Relaxed structures from a DFT study of a vacancy of Zn in ZnO (P63mc)

They can include metastable forms, forms that only their symmetry keeps from distorting, and reference structures, such as a clean host or a free molecule. Many lattices were held, and may come from another functional. Learned potentials proposed many of the starting structures, and made any amorphous part.

A supercell with the defect (70 O and 69 Zn atoms, charge -2), relaxed in r2SCAN:
139
Lattice="0 11.2078 -5.2115 8.0885 -8.4059 -5.2115 -8.0885 -8.4059 -5.2115" pbc="T T T"
O -0.011 -9.345 -13.658
O -0.004 -3.732 -13.658
Zn -0.013 -7.475 -13.029
Zn -1.61 -4.684 -13.024
Zn 1.611 -4.672 -13.04
Zn -0.004 -1.867 -13.027
Zn 3.237 -1.876 -13.036
Zn -3.252 -1.841 -13.032
O -1.63 -10.279 -11.072
O -3.246 -7.47 -11.069
O 1.615 -4.67 -11.056
O 0.003 -1.872 -11.051
O 3.235 -1.87 -11.059
O 1.631 0.937 -11.06
O 4.839 0.938 -11.059
O -0.009 -13.063 -11.04
O 1.605 -10.271 -11.042
O -0.016 -7.483 -11.046
O -1.614 -4.689 -11.046
O -3.218 -1.892 -11.044
O -1.59 0.929 -11.045
O -4.853 0.931 -10.694
Zn 1.626 -6.558 -10.466
Zn -4.853 -0.94 -10.47
Zn -6.474 1.868 -10.475
Zn -3.233 1.867 -10.475
Zn -0.016 -14.938 -10.43
Zn -1.642 -12.132 -10.418
Zn 1.611 -12.137 -10.42
Zn -0.032 -9.351 -10.408
Zn -1.638 -6.563 -10.397
Zn -3.231 -3.749 -10.42
Zn -0.004 -3.743 -10.43
Zn 3.235 -3.742 -10.442
Zn -1.625 -0.93 -10.425
Zn 1.616 -0.929 -10.44
Zn 4.853 -0.929 -10.438
Zn 0.008 1.877 -10.433
Zn 3.234 1.887 -10.424
Zn 6.462 1.876 -10.433
O 3.235 -9.334 -8.474
O -3.072 -9.238 -8.495
O 1.62 -6.544 -8.48
O 4.85 -6.545 -8.479
O 0.01 -3.726 -8.457
O 3.235 -3.739 -8.471
O 6.462 -3.726 -8.457
O 1.625 -0.927 -8.469
O 4.846 -0.927 -8.469
O 0.01 1.858 -8.455
O 3.235 1.882 -8.455
O 6.46 1.858 -8.455
O -1.602 -12.151 -8.445
O 1.623 -12.148 -8.441
O 0.03 -9.348 -8.439
O -4.854 -6.506 -8.437
O -1.603 -6.5 -8.431
O -6.48 -3.736 -8.438
O -3.227 -3.736 -8.438
O -4.854 -0.987 -8.426
O -1.607 -0.94 -8.446
O -6.518 1.885 -8.43
O -3.188 1.885 -8.43
O 1.593 4.642 -8.443
O 4.877 4.642 -8.442
O -4.853 4.668 -8.444
O -1.612 4.673 -8.445
Zn -4.852 0.932 -7.975
Zn -1.653 -10.274 -7.82
Zn 1.63 -10.274 -7.827
Zn 4.841 -10.271 -7.826
Zn -3.253 -7.491 -7.817
Zn -0.008 -7.479 -7.835
Zn 3.234 -7.47 -7.833
Zn -4.855 -4.655 -7.812
Zn -1.604 -4.653 -7.807
Zn 1.622 -4.68 -7.838
Zn 4.849 -4.681 -7.839
Zn -6.48 -1.865 -7.811
Zn -3.228 -1.865 -7.812
Zn 0.019 -1.862 -7.819
Zn 3.236 -1.873 -7.834
Zn 6.453 -1.862 -7.82
Zn -1.605 0.929 -7.817
Zn 1.628 0.936 -7.817
Zn 4.842 0.937 -7.816
Zn -3.229 3.734 -7.831
Zn -0.005 3.72 -7.811
Zn 3.235 3.762 -7.821
Zn -1.615 6.538 -7.816
Zn 1.633 6.564 -7.822
O 3.235 -7.459 -5.854
O 1.614 -4.667 -5.875
O 4.856 -4.667 -5.875
O 0.012 -1.874 -5.86
O 3.236 -1.87 -5.885
O -4.853 0.934 -5.92
O 1.628 0.936 -5.858
O 0.015 -7.464 -5.849
O 6.456 -7.464 -5.849
O -6.484 -7.445 -5.827
O -3.222 -7.446 -5.827
O -4.853 -4.661 -5.828
O -1.609 -4.658 -5.828
O -3.223 -1.866 -5.83
O -1.602 0.923 -5.834
O -3.233 3.736 -5.845
O -0.004 3.717 -5.835
O 3.235 3.733 -5.837
O -1.621 6.534 -5.84
O 1.6 6.513 -5.833
O -0.028 9.335 -5.833
Zn -4.852 -0.914 -5.253
Zn -3.244 1.849 -5.254
Zn -4.853 -6.545 -5.221
Zn -1.602 -6.532 -5.217
Zn 1.625 -6.51 -5.201
Zn 4.846 -6.51 -5.2
Zn -3.229 -3.732 -5.209
Zn 0.024 -3.727 -5.205
Zn 3.235 -3.703 -5.171
Zn 1.656 -0.952 -5.156
Zn 4.816 -0.95 -5.154
Zn -1.586 -0.944 -5.197
Zn 0.019 1.843 -5.186
Zn 3.236 1.859 -5.202
Zn -1.613 4.664 -5.219
Zn 1.614 4.658 -5.208
Zn 0.006 7.474 -5.214
O 3.235 -3.934 -3.298
O 1.454 -0.832 -3.285
O -3.241 -3.74 -3.23
O -0.016 -3.745 -3.232
O -1.647 -0.942 -3.227
O -0.015 1.905 -3.219
Zn 0.037 -1.868 -2.607
Zn -1.609 0.926 -2.623
Zn 1.632 0.914 -2.606
Zn -0.012 3.751 -2.595
